Relaxed structures from a DFT study of Be on Ga's site at the intrinsic stacking fault on (111) in GaSb (F-43m)

They can include metastable forms and reference structures, such as a clean host or a free molecule. Learned potentials proposed many of the starting structures, and made any amorphous part.

A guest at one site (BeGa95Sb96, charge -1), relaxed in r2SCAN:
192
Lattice="13.009 -7.5107 0 0 15.0215 0 0 0 28.3559" pbc="T T T"
Sb -0.001 0.001 2.463
Sb 6.506 -3.755 2.632
Sb 10.851 -3.762 2.624
Sb 4.324 -0.004 2.625
Sb 8.672 0.001 2.631
Sb 2.158 3.749 2.625
Sb 6.502 3.755 2.632
Sb 10.842 3.769 2.625
Sb -0.001 7.513 2.631
Sb 4.336 7.511 2.631
Sb 8.684 7.507 2.625
Sb 2.166 11.28 2.625
Ga 8.68 -5.01 3.504
Ga 10.841 -1.259 3.506
Ga 2.118 -1.222 3.483
Ga 6.497 -1.247 3.506
Ga 0 2.447 3.483
Ga 4.329 2.501 3.504
Ga 8.679 2.509 3.506
Ga 2.167 6.252 3.506
Ga 6.512 6.264 3.506
Ga 10.89 6.288 3.483
Ga 0 10.024 3.504
Ga 4.329 10.02 3.506
Sb 2.16 -1.247 6.149
Sb 0 2.495 6.148
Sb 10.849 6.264 6.149
Sb 8.675 -5.008 6.166
Sb 6.503 -1.251 6.167
Sb 10.841 -1.253 6.166
Sb 4.334 2.503 6.166
Sb 8.674 2.505 6.166
Sb 2.168 6.258 6.166
Sb 6.506 6.26 6.166
Sb 0 10.017 6.166
Sb 4.335 10.016 6.166
Ga 10.845 -6.261 7.05
Ga 4.327 -2.498 7.042
Ga 2.164 1.25 7.05
Ga 0 4.997 7.042
Ga 8.682 5.013 7.042
Ga 0 12.523 7.05
Ga 8.672 -2.504 7.051
Ga 6.504 1.254 7.051
Ga 10.843 1.252 7.051
Ga 4.337 5.007 7.051
Ga 2.167 8.763 7.051
Ga 6.506 8.765 7.051
Sb 10.842 -6.259 9.708
Sb 4.334 -2.502 9.703
Sb 8.673 -2.504 9.709
Sb 2.168 1.251 9.708
Sb 6.505 1.252 9.709
Sb 10.841 1.252 9.709
Sb 0.001 5.004 9.703
Sb 4.337 5.007 9.709
Sb 8.676 5.009 9.703
Sb 2.169 8.762 9.709
Sb 6.505 8.763 9.709
Sb 0.001 12.518 9.708
Ga 6.503 -3.754 10.597
Ga 10.842 -3.756 10.599
Ga 0.001 0 10.601
Ga 4.336 0 10.599
Ga 8.674 0 10.6
Ga 2.169 3.755 10.599
Ga 6.508 3.757 10.597
Ga 10.842 3.756 10.599
Ga 0.001 7.508 10.597
Ga 4.338 7.511 10.6
Ga 8.675 7.511 10.599
Ga 2.169 11.267 10.599
Sb 6.504 -3.756 13.271
Sb 10.842 -3.756 13.273
Sb 0 -0.001 13.274
Sb 4.337 -0.001 13.273
Sb 8.673 -0.001 13.273
Sb 2.168 3.755 13.273
Sb 6.506 3.755 13.271
Sb 10.841 3.755 13.273
Sb 0 7.509 13.271
Sb 4.337 7.51 13.273
Sb 8.673 7.51 13.273
Sb 2.169 11.266 13.273
Ga 10.84 -6.26 14.17
Ga 4.336 -2.505 14.171
Ga 8.672 -2.505 14.169
Ga 2.168 1.251 14.17
Ga 6.504 1.251 14.169
Ga 10.841 1.251 14.169
Ga 0 5.006 14.171
Ga 4.336 5.006 14.169
Ga 8.672 5.006 14.171
Ga 2.167 8.761 14.169
Ga 6.504 8.762 14.169
Ga 0 12.517 14.17
Sb 10.842 -6.259 16.84
Sb 4.338 -2.504 16.842
Sb 8.674 -2.504 16.839
Sb 2.169 1.252 16.84
Sb 6.505 1.252 16.839
Sb 10.842 1.253 16.839
Sb 0.001 5.009 16.841
Sb 4.337 5.007 16.839
Sb 8.673 5.007 16.842
Sb 2.169 8.764 16.839
Sb 6.506 8.763 16.839
Sb 0.001 12.518 16.839
Ga 6.508 -3.755 17.736
Ga 10.842 -3.755 17.734
Ga 0.002 0.001 17.734
Ga 4.338 0.001 17.734
Ga 8.674 0.001 17.731
Ga 2.17 3.756 17.734
Ga 6.504 3.755 17.736
Ga 10.843 3.756 17.734
Ga 0.002 7.514 17.735
Ga 4.338 7.512 17.731
Ga 8.674 7.512 17.734
Ga 2.17 11.267 17.734
Sb 6.508 -3.757 20.389
Sb 10.842 -3.756 20.386
Sb -0.001 0 20.385
Sb 4.334 0 20.387
Sb 8.672 0 20.383
Sb 2.166 3.755 20.386
Sb 6.499 3.753 20.389
Sb 10.84 3.758 20.387
Sb -0.001 7.516 20.389
Sb 4.336 7.511 20.383
Sb 8.674 7.51 20.387
Sb 2.167 11.268 20.387
Ga 8.678 -5.01 21.284
Ga 2.167 -1.25 21.281
Ga 6.504 -1.251 21.273
Ga 10.841 -1.251 21.273
Ga 0 2.503 21.28
Ga 4.331 2.501 21.284
Ga 8.672 2.505 21.273
Ga 2.167 6.26 21.273
Ga 6.504 6.259 21.273
Ga 10.842 6.26 21.281
Ga 0 10.021 21.284
Ga 4.336 10.015 21.273
Sb 8.687 -5.015 23.939
Sb 6.501 -1.252 23.926
Sb 10.842 -1.252 23.925
Sb 2.156 -1.245 23.932
Sb -0.001 2.492 23.932
Sb 4.32 2.496 23.939
Sb 8.672 2.507 23.926
Sb 2.166 6.259 23.925
Sb 6.506 6.259 23.926
Sb 10.85 6.266 23.932
Sb -0.001 10.033 23.939
Sb 4.335 10.017 23.925
Ga 4.326 -2.497 24.811
Ga 8.671 -2.506 24.808
Ga 6.502 1.256 24.808
Ga 10.844 1.253 24.808
Ga 0 4.997 24.811
Ga 4.337 5.005 24.808
Ga 8.681 5.014 24.811
Ga 2.164 8.764 24.808
Ga 6.506 8.766 24.808
Ga 10.848 -6.262 24.869
Ga 2.159 1.248 24.869
Ga -0.001 12.529 24.869
Sb 10.979 -6.339 27.513
Sb 4.325 -2.497 27.464
Sb 8.685 -2.515 27.461
Sb 13.008 -2.515 27.464
Sb 2.028 1.172 27.514
Sb 6.485 1.247 27.461
Sb 10.844 1.271 27.461
Sb 4.321 4.996 27.461
Sb 8.682 5.014 27.464
Sb 2.163 8.782 27.461
Sb 6.521 8.758 27.461
Sb -0.001 12.68 27.514
Ga 6.499 -3.751 28.328
Ga 10.847 -3.815 28.317
Be 0 0.001 28.336
Ga 4.279 0.025 28.318
Ga 8.672 0.002 28.328
Ga 2.16 3.696 28.318
Ga 6.509 3.759 28.328
Ga 10.889 3.793 28.317
Ga 0 7.506 28.328
Ga 4.336 7.512 28.329
Ga 8.728 7.536 28.317
Ga 2.119 11.304 28.318
